Relaxed structures from a DFT study of these cases:
- RuO4 adsorbed on a full inhibitor layer of HCOOH (bound by HCOOH → CHO2* + ½ H2; 5.6 per nm²) on bare TiN(100)
- the reaction [CO2]H* + RuO4 → [CO2]ORuO2(OH)* at a full inhibitor layer of HCOOH (bound by HCOOH → CHO2* + ½ H2; 5.6 per nm²) on bare TiN(100)
- the reaction RuO4 → RuO3* + O* at a full inhibitor layer of HCOOH (bound by HCOOH → CHO2* + ½ H2; 5.6 per nm²) on bare TiN(100)
- RuO4 adsorbed on a full inhibitor layer of HCOOH (bound by HCOOH → CHO2* + ½ H2; 5.6 per nm²), less one molecule per cell, on bare TiN(100)
- the reaction RuO4 → RuO3* + O* at a full inhibitor layer of HCOOH (bound by HCOOH → CHO2* + ½ H2; 5.6 per nm²), less one molecule per cell, on bare TiN(100)

They can include metastable forms and reference structures, such as a clean host or a free molecule. Learned potentials proposed many of the starting structures, and made any amorphous part.

A slab (C9H9N80O22RuTi80), relaxed in r2SCAN+rVV10 with the first 80 atoms held:
201
Lattice="13.3585 0 0 0 13.3585 0 0 0 25" pbc="T T F"
N 0 0 6
N 6.679 0 6
Ti 4.676 0.668 6
Ti 11.355 0.668 6
N 2.672 1.336 6
N 9.351 1.336 6
Ti 0.668 2.004 6
Ti 7.347 2.004 6
N 5.343 2.672 6
N 12.023 2.672 6
Ti 3.34 3.34 6
Ti 10.019 3.34 6
N 1.336 4.008 6
N 8.015 4.008 6
Ti 6.011 4.676 6
Ti 12.691 4.676 6
N 4.008 5.343 6
N 10.687 5.343 6
Ti 2.004 6.011 6
Ti 8.683 6.011 6
N 0 6.679 6
N 6.679 6.679 6
Ti 4.676 7.347 6
Ti 11.355 7.347 6
N 2.672 8.015 6
N 9.351 8.015 6
Ti 0.668 8.683 6
Ti 7.347 8.683 6
N 5.343 9.351 6
N 12.023 9.351 6
Ti 3.34 10.019 6
Ti 10.019 10.019 6
N 1.336 10.687 6
N 8.015 10.687 6
Ti 6.011 11.355 6
Ti 12.691 11.355 6
N 4.008 12.023 6
N 10.687 12.023 6
Ti 2.004 12.691 6
Ti 8.683 12.691 6
Ti 0 0 8.112
Ti 6.679 0 8.112
N 4.676 0.668 8.112
N 11.355 0.668 8.112
Ti 2.672 1.336 8.112
Ti 9.351 1.336 8.112
N 0.668 2.004 8.112
N 7.347 2.004 8.112
Ti 5.343 2.672 8.112
Ti 12.023 2.672 8.112
N 3.34 3.34 8.112
N 10.019 3.34 8.112
Ti 1.336 4.008 8.112
Ti 8.015 4.008 8.112
N 6.011 4.676 8.112
N 12.691 4.676 8.112
Ti 4.008 5.343 8.112
Ti 10.687 5.343 8.112
N 2.004 6.011 8.112
N 8.683 6.011 8.112
Ti 0 6.679 8.112
Ti 6.679 6.679 8.112
N 4.676 7.347 8.112
N 11.355 7.347 8.112
Ti 2.672 8.015 8.112
Ti 9.351 8.015 8.112
N 0.668 8.683 8.112
N 7.347 8.683 8.112
Ti 5.343 9.351 8.112
Ti 12.023 9.351 8.112
N 3.34 10.019 8.112
N 10.019 10.019 8.112
Ti 1.336 10.687 8.112
Ti 8.015 10.687 8.112
N 6.011 11.355 8.112
N 12.691 11.355 8.112
Ti 4.008 12.023 8.112
Ti 10.687 12.023 8.112
N 2.004 12.691 8.112
N 8.683 12.691 8.112
Ti 4.67 0.663 10.215
Ti 11.377 0.673 10.232
Ti 0.646 1.999 10.232
Ti 7.354 2.009 10.213
N 5.349 2.669 10.249
Ti 3.347 3.344 10.219
Ti 10.044 3.327 10.224
Ti 6.022 4.673 10.217
Ti 12.694 4.664 10.231
Ti 2.007 6.014 10.223
Ti 8.689 6.012 10.229
Ti 11.364 7.34 10.231
Ti 4.675 7.353 10.224
Ti 0.659 8.69 10.231
Ti 7.349 8.677 10.223
Ti 3.335 10.018 10.229
Ti 10.016 10.017 10.223
Ti 6.002 11.358 10.219
Ti 12.687 11.366 10.231
Ti 1.98 12.703 10.224
Ti 8.676 12.687 10.219
N 6.674 0.003 10.25
N 13.355 -0.001 10.251
N 2.667 1.341 10.258
N 9.357 1.33 10.257
N 12.027 2.673 10.251
N 1.34 4.006 10.263
N 8.03 4.007 10.258
N 4.016 5.346 10.252
N 10.691 5.34 10.262
N 0.004 6.676 10.265
N 6.681 6.678 10.255
N 2.668 8.017 10.258
N 9.356 8.014 10.258
N 5.342 9.353 10.255
N 12.019 9.355 10.265
N 1.332 10.69 10.261
N 8.008 10.684 10.252
N 3.994 12.023 10.258
N 10.683 12.025 10.263
N 4.646 0.661 12.279
N 11.351 0.659 12.251
N 0.673 2.013 12.251
N 7.379 2.011 12.276
N 10.038 3.307 12.278
N 3.386 3.354 12.261
N 6.041 4.65 12.285
N 12.707 4.675 12.349
N 2.027 5.989 12.284
N 8.677 6.031 12.299
N 11.371 7.321 12.301
N 4.668 7.369 12.295
N 0.653 8.709 12.301
N 7.356 8.662 12.294
N 3.346 9.999 12.298
N 9.996 10.041 12.284
N 5.982 11.381 12.287
N 12.675 11.356 12.348
N 1.986 12.724 12.278
N 8.637 12.677 12.262
Ti 6.659 0.004 12.355
Ti 2.673 1.344 12.373
Ti 9.351 1.328 12.373
Ti 5.366 2.67 12.351
Ti 1.351 4.016 12.382
Ti 8.031 4.006 12.371
Ti 4.034 5.344 12.358
Ti 10.696 5.34 12.372
Ti 0.012 6.681 12.383
Ti 6.685 6.677 12.366
Ti 2.672 8.015 12.371
Ti 9.351 8.015 12.371
Ti 12.012 9.349 12.383
Ti 5.339 9.354 12.366
Ti 1.327 10.69 12.37
Ti 7.99 10.687 12.359
Ti 3.992 12.025 12.372
Ti 10.672 12.015 12.382
Ti 13.351 0.001 12.608
Ti 12.031 2.671 12.609
O 13.279 0.194 14.378
O 6.484 0.322 14.375
O 9.375 0.936 14.356
O 2.654 1.739 14.356
O 5.562 2.377 14.368
O 12.105 2.477 14.378
O 1.683 3.764 14.362
O 8.371 4.117 14.379
O 10.366 5.161 14.383
O 4.366 5.465 14.379
O 6.367 6.5 14.385
O 0.348 6.83 14.387
O 2.363 7.836 14.385
O 9.66 8.194 14.385
O 11.675 9.201 14.387
O 5.659 9.522 14.384
O 7.66 10.559 14.379
O 1.655 10.863 14.379
O 3.651 11.904 14.38
O 10.341 12.267 14.362
C 6.04 1.358 14.934
C 2.342 2.833 14.905
C 9.381 4.618 14.944
C 5.372 5.969 14.943
C 1.361 7.321 14.95
C 10.661 8.711 14.95
C 6.658 10.045 14.943
C 2.641 11.399 14.943
C 9.684 13.199 14.905
Ru 12.693 1.335 15.763
H 2.69 2.998 15.926
H 9.336 13.035 15.926
H 6.073 1.379 16.032
H 9.401 4.574 16.041
H 5.382 5.942 16.041
H 1.372 7.299 16.047
H 10.649 8.736 16.047
H 6.656 10.055 16.042
H 2.624 11.432 16.04
O 11.379 0.694 16.633
O 0.649 1.973 16.637

A slab (C9H9N80O22RuTi80, net moment 1 μB), relaxed in r2SCAN+rVV10 with the first 80 atoms held:
201
Lattice="13.3585 0 0 0 13.3585 0 0 0 25" pbc="T T F"
N 0 0 6
N 6.679 0 6
Ti 4.676 0.668 6
Ti 11.355 0.668 6
N 2.672 1.336 6
N 9.351 1.336 6
Ti 0.668 2.004 6
Ti 7.347 2.004 6
N 5.343 2.672 6
N 12.023 2.672 6
Ti 3.34 3.34 6
Ti 10.019 3.34 6
N 1.336 4.008 6
N 8.015 4.008 6
Ti 6.011 4.676 6
Ti 12.691 4.676 6
N 4.008 5.343 6
N 10.687 5.343 6
Ti 2.004 6.011 6
Ti 8.683 6.011 6
N 0 6.679 6
N 6.679 6.679 6
Ti 4.676 7.347 6
Ti 11.355 7.347 6
N 2.672 8.015 6
N 9.351 8.015 6
Ti 0.668 8.683 6
Ti 7.347 8.683 6
N 5.343 9.351 6
N 12.023 9.351 6
Ti 3.34 10.019 6
Ti 10.019 10.019 6
N 1.336 10.687 6
N 8.015 10.687 6
Ti 6.011 11.355 6
Ti 12.691 11.355 6
N 4.008 12.023 6
N 10.687 12.023 6
Ti 2.004 12.691 6
Ti 8.683 12.691 6
Ti 0 0 8.112
Ti 6.679 0 8.112
N 4.676 0.668 8.112
N 11.355 0.668 8.112
Ti 2.672 1.336 8.112
Ti 9.351 1.336 8.112
N 0.668 2.004 8.112
N 7.347 2.004 8.112
Ti 5.343 2.672 8.112
Ti 12.023 2.672 8.112
N 3.34 3.34 8.112
N 10.019 3.34 8.112
Ti 1.336 4.008 8.112
Ti 8.015 4.008 8.112
N 6.011 4.676 8.112
N 12.691 4.676 8.112
Ti 4.008 5.343 8.112
Ti 10.687 5.343 8.112
N 2.004 6.011 8.112
N 8.683 6.011 8.112
Ti 0 6.679 8.112
Ti 6.679 6.679 8.112
N 4.676 7.347 8.112
N 11.355 7.347 8.112
Ti 2.672 8.015 8.112
Ti 9.351 8.015 8.112
N 0.668 8.683 8.112
N 7.347 8.683 8.112
Ti 5.343 9.351 8.112
Ti 12.023 9.351 8.112
N 3.34 10.019 8.112
N 10.019 10.019 8.112
Ti 1.336 10.687 8.112
Ti 8.015 10.687 8.112
N 6.011 11.355 8.112
N 12.691 11.355 8.112
Ti 4.008 12.023 8.112
Ti 10.687 12.023 8.112
N 2.004 12.691 8.112
N 8.683 12.691 8.112
N 13.354 -0.001 10.246
Ti 4.67 0.663 10.215
Ti 11.379 0.674 10.234
Ti 0.644 1.998 10.234
Ti 7.353 2.009 10.212
N 5.348 2.669 10.249
N 12.027 2.673 10.247
Ti 3.346 3.343 10.219
Ti 10.044 3.326 10.224
Ti 6.021 4.674 10.216
Ti 12.694 4.664 10.23
Ti 2.007 6.014 10.223
Ti 8.688 6.012 10.229
Ti 11.363 7.34 10.23
Ti 4.675 7.353 10.223
Ti 0.659 8.69 10.23
Ti 7.348 8.677 10.223
Ti 3.334 10.018 10.228
Ti 10.016 10.017 10.222
Ti 6.002 11.358 10.218
Ti 12.687 11.366 10.23
Ti 1.979 12.704 10.224
Ti 8.677 12.687 10.22
N 6.675 0.003 10.251
N 2.667 1.341 10.259
N 9.357 1.33 10.258
N 1.339 4.005 10.264
N 8.029 4.007 10.258
N 4.015 5.346 10.252
N 10.691 5.34 10.262
N 0.003 6.675 10.266
N 6.681 6.678 10.254
N 2.668 8.017 10.258
N 9.355 8.014 10.258
N 5.342 9.353 10.255
N 12.019 9.355 10.266
N 1.332 10.69 10.261
N 8.008 10.685 10.252
N 3.993 12.023 10.259
N 10.683 12.025 10.264
N 11.351 0.659 12.249
N 0.673 2.013 12.249
N 4.645 0.661 12.279
N 7.378 2.011 12.275
N 10.037 3.307 12.276
N 3.385 3.354 12.261
N 6.04 4.65 12.285
N 12.706 4.677 12.347
N 2.026 5.989 12.284
N 8.676 6.031 12.299
N 11.37 7.321 12.301
N 4.667 7.369 12.295
N 0.652 8.709 12.3
N 7.355 8.661 12.294
N 3.346 9.998 12.297
N 9.996 10.042 12.284
N 5.982 11.381 12.288
N 12.674 11.353 12.346
N 1.986 12.723 12.277
N 8.637 12.677 12.263
Ti 6.659 0.004 12.358
Ti 2.673 1.344 12.377
Ti 9.35 1.328 12.376
Ti 5.365 2.67 12.352
Ti 1.351 4.017 12.385
Ti 8.029 4.006 12.373
Ti 4.033 5.343 12.359
Ti 10.696 5.341 12.374
Ti 0.011 6.681 12.385
Ti 6.684 6.677 12.367
Ti 2.672 8.015 12.372
Ti 9.351 8.015 12.372
Ti 12.012 9.349 12.385
Ti 5.339 9.353 12.367
Ti 1.327 10.689 12.37
Ti 7.989 10.687 12.36
Ti 3.993 12.024 12.375
Ti 10.671 12.013 12.385
Ti 13.35 -0.001 12.63
Ti 12.031 2.672 12.631
O 13.276 0.192 14.378
O 6.487 0.325 14.376
O 9.384 0.941 14.355
O 2.645 1.735 14.355
O 5.561 2.378 14.367
O 12.107 2.478 14.379
O 1.674 3.758 14.362
O 8.371 4.113 14.379
O 10.365 5.158 14.382
O 4.365 5.464 14.379
O 6.367 6.497 14.385
O 0.346 6.833 14.387
O 2.362 7.836 14.386
O 9.66 8.195 14.386
O 11.675 9.199 14.387
O 5.659 9.521 14.384
O 7.661 10.557 14.38
O 1.654 10.863 14.377
O 3.649 11.906 14.381
O 10.349 12.272 14.363
C 6.045 1.364 14.935
C 2.324 2.825 14.91
C 9.384 4.61 14.945
C 5.373 5.965 14.944
C 6.659 10.042 14.944
C 2.637 11.403 14.943
C 9.702 13.208 14.91
C 1.359 7.324 14.951
C 10.661 8.711 14.951
Ru 12.693 1.335 15.789
H 2.654 2.981 15.938
H 9.37 13.053 15.938
H 6.087 1.39 16.032
H 9.409 4.557 16.04
H 5.384 5.936 16.041
H 1.367 7.305 16.048
H 10.649 8.737 16.048
H 6.658 10.049 16.042
H 2.614 11.442 16.04
O 11.379 0.704 16.682
O 0.649 1.964 16.682

A slab (C9H9N80O22RuTi80), relaxed in r2SCAN+rVV10 with the first 80 atoms held:
201
Lattice="13.3585 0 0 0 13.3585 0 0 0 25" pbc="T T F"
N 0 0 6
N 6.679 0 6
Ti 4.676 0.668 6
Ti 11.355 0.668 6
N 2.672 1.336 6
N 9.351 1.336 6
Ti 0.668 2.004 6
Ti 7.347 2.004 6
N 5.343 2.672 6
N 12.023 2.672 6
Ti 3.34 3.34 6
Ti 10.019 3.34 6
N 1.336 4.008 6
N 8.015 4.008 6
Ti 6.011 4.676 6
Ti 12.691 4.676 6
N 4.008 5.343 6
N 10.687 5.343 6
Ti 2.004 6.011 6
Ti 8.683 6.011 6
N 0 6.679 6
N 6.679 6.679 6
Ti 4.676 7.347 6
Ti 11.355 7.347 6
N 2.672 8.015 6
N 9.351 8.015 6
Ti 0.668 8.683 6
Ti 7.347 8.683 6
N 5.343 9.351 6
N 12.023 9.351 6
Ti 3.34 10.019 6
Ti 10.019 10.019 6
N 1.336 10.687 6
N 8.015 10.687 6
Ti 6.011 11.355 6
Ti 12.691 11.355 6
N 4.008 12.023 6
N 10.687 12.023 6
Ti 2.004 12.691 6
Ti 8.683 12.691 6
Ti 0 0 8.112
Ti 6.679 0 8.112
N 4.676 0.668 8.112
N 11.355 0.668 8.112
Ti 2.672 1.336 8.112
Ti 9.351 1.336 8.112
N 0.668 2.004 8.112
N 7.347 2.004 8.112
Ti 5.343 2.672 8.112
Ti 12.023 2.672 8.112
N 3.34 3.34 8.112
N 10.019 3.34 8.112
Ti 1.336 4.008 8.112
Ti 8.015 4.008 8.112
N 6.011 4.676 8.112
N 12.691 4.676 8.112
Ti 4.008 5.343 8.112
Ti 10.687 5.343 8.112
N 2.004 6.011 8.112
N 8.683 6.011 8.112
Ti 0 6.679 8.112
Ti 6.679 6.679 8.112
N 4.676 7.347 8.112
N 11.355 7.347 8.112
Ti 2.672 8.015 8.112
Ti 9.351 8.015 8.112
N 0.668 8.683 8.112
N 7.347 8.683 8.112
Ti 5.343 9.351 8.112
Ti 12.023 9.351 8.112
N 3.34 10.019 8.112
N 10.019 10.019 8.112
Ti 1.336 10.687 8.112
Ti 8.015 10.687 8.112
N 6.011 11.355 8.112
N 12.691 11.355 8.112
Ti 4.008 12.023 8.112
Ti 10.687 12.023 8.112
N 2.004 12.691 8.112
N 8.683 12.691 8.112
N 13.355 0 10.237
Ti 4.671 0.663 10.216
Ti 11.383 0.684 10.25
Ti 0.634 1.999 10.249
Ti 7.352 2.011 10.217
N 12.026 2.672 10.206
Ti 3.343 3.339 10.223
Ti 10.053 3.325 10.234
Ti 6.017 4.672 10.219
Ti 12.69 4.652 10.237
Ti 2.004 6.011 10.224
Ti 8.685 6.011 10.227
Ti 11.365 7.339 10.226
Ti 4.674 7.35 10.224
Ti 0.661 8.692 10.225
Ti 7.349 8.679 10.224
Ti 3.338 10.018 10.225
Ti 10.016 10.018 10.222
Ti 6.005 11.358 10.217
Ti 12.687 11.369 10.227
Ti 1.98 12.705 10.226
Ti 8.679 12.689 10.221
N 6.676 0.003 10.253
N 2.665 1.341 10.261
N 9.356 1.332 10.259
N 5.346 2.669 10.254
N 1.338 4.003 10.267
N 8.028 4.007 10.261
N 4.012 5.344 10.255
N 10.69 5.34 10.263
N 0.004 6.674 10.267
N 6.681 6.677 10.255
N 2.668 8.015 10.257
N 9.355 8.014 10.26
N 5.343 9.352 10.255
N 12.019 9.355 10.264
N 1.333 10.691 10.262
N 8.009 10.686 10.254
N 3.996 12.024 10.258
N 10.684 12.028 10.264
N 4.646 0.659 12.283
N 11.34 0.656 12.258
N 0.674 2.001 12.261
N 7.378 2.013 12.284
N 3.378 3.349 12.281
N 10.018 3.319 12.269
N 6.036 4.65 12.288
N 12.708 4.698 12.336
N 2.023 5.986 12.29
N 8.673 6.033 12.293
N 11.37 7.322 12.295
N 4.667 7.369 12.293
N 0.655 8.712 12.292
N 7.356 8.661 12.294
N 3.352 9.997 12.289
N 9.997 10.044 12.286
N 12.676 11.345 12.322
N 5.987 11.38 12.284
N 2.006 12.712 12.265
N 8.644 12.679 12.279
Ti 6.661 0.001 12.361
Ti 2.673 1.346 12.388
Ti 9.349 1.328 12.378
Ti 5.36 2.668 12.364
Ti 1.352 4.018 12.388
Ti 8.03 4.004 12.386
Ti 4.03 5.34 12.366
Ti 10.694 5.348 12.374
Ti 0.008 6.679 12.393
Ti 6.683 6.676 12.367
Ti 2.673 8.012 12.37
Ti 9.352 8.019 12.376
Ti 5.34 9.354 12.367
Ti 12.016 9.353 12.384
Ti 1.334 10.683 12.378
Ti 7.994 10.69 12.364
Ti 3.991 12.028 12.38
Ti 10.667 12.02 12.392
Ti 0 13.348 12.631
Ti 12.022 2.673 12.804
O 6.481 0.307 14.373
O 9.465 0.995 14.371
O 2.526 1.683 14.369
O 5.53 2.348 14.376
O 11.991 2.655 14.425
O 1.57 3.715 14.367
O 8.383 4.12 14.382
O 10.353 5.204 14.368
O 4.359 5.48 14.38
O 6.364 6.508 14.382
O 0.343 6.856 14.385
O 2.363 7.847 14.381
O 9.669 8.21 14.386
O 11.686 9.204 14.372
O 5.659 9.53 14.382
O 7.662 10.561 14.377
O 1.679 10.82 14.362
O 3.654 11.896 14.381
O 10.467 12.343 14.364
O 0.009 13.318 14.362
C 9.987 0 14.941
C 5.996 1.322 14.939
C 2.045 2.7 14.944
C 9.395 4.629 14.941
C 5.363 5.991 14.944
C 1.352 7.355 14.95
C 10.673 8.726 14.947
C 6.655 10.058 14.943
C 2.653 11.367 14.943
H 10.023 0.007 16.035
H 5.979 1.312 16.036
H 2.036 2.692 16.038
H 9.438 4.567 16.035
H 5.364 5.984 16.042
H 1.348 7.362 16.047
H 10.668 8.767 16.043
H 6.647 10.082 16.04
H 2.631 11.381 16.039
Ru 13.282 13.139 16.254
O 12.505 11.75 16.779
O 0.665 1.049 17.067
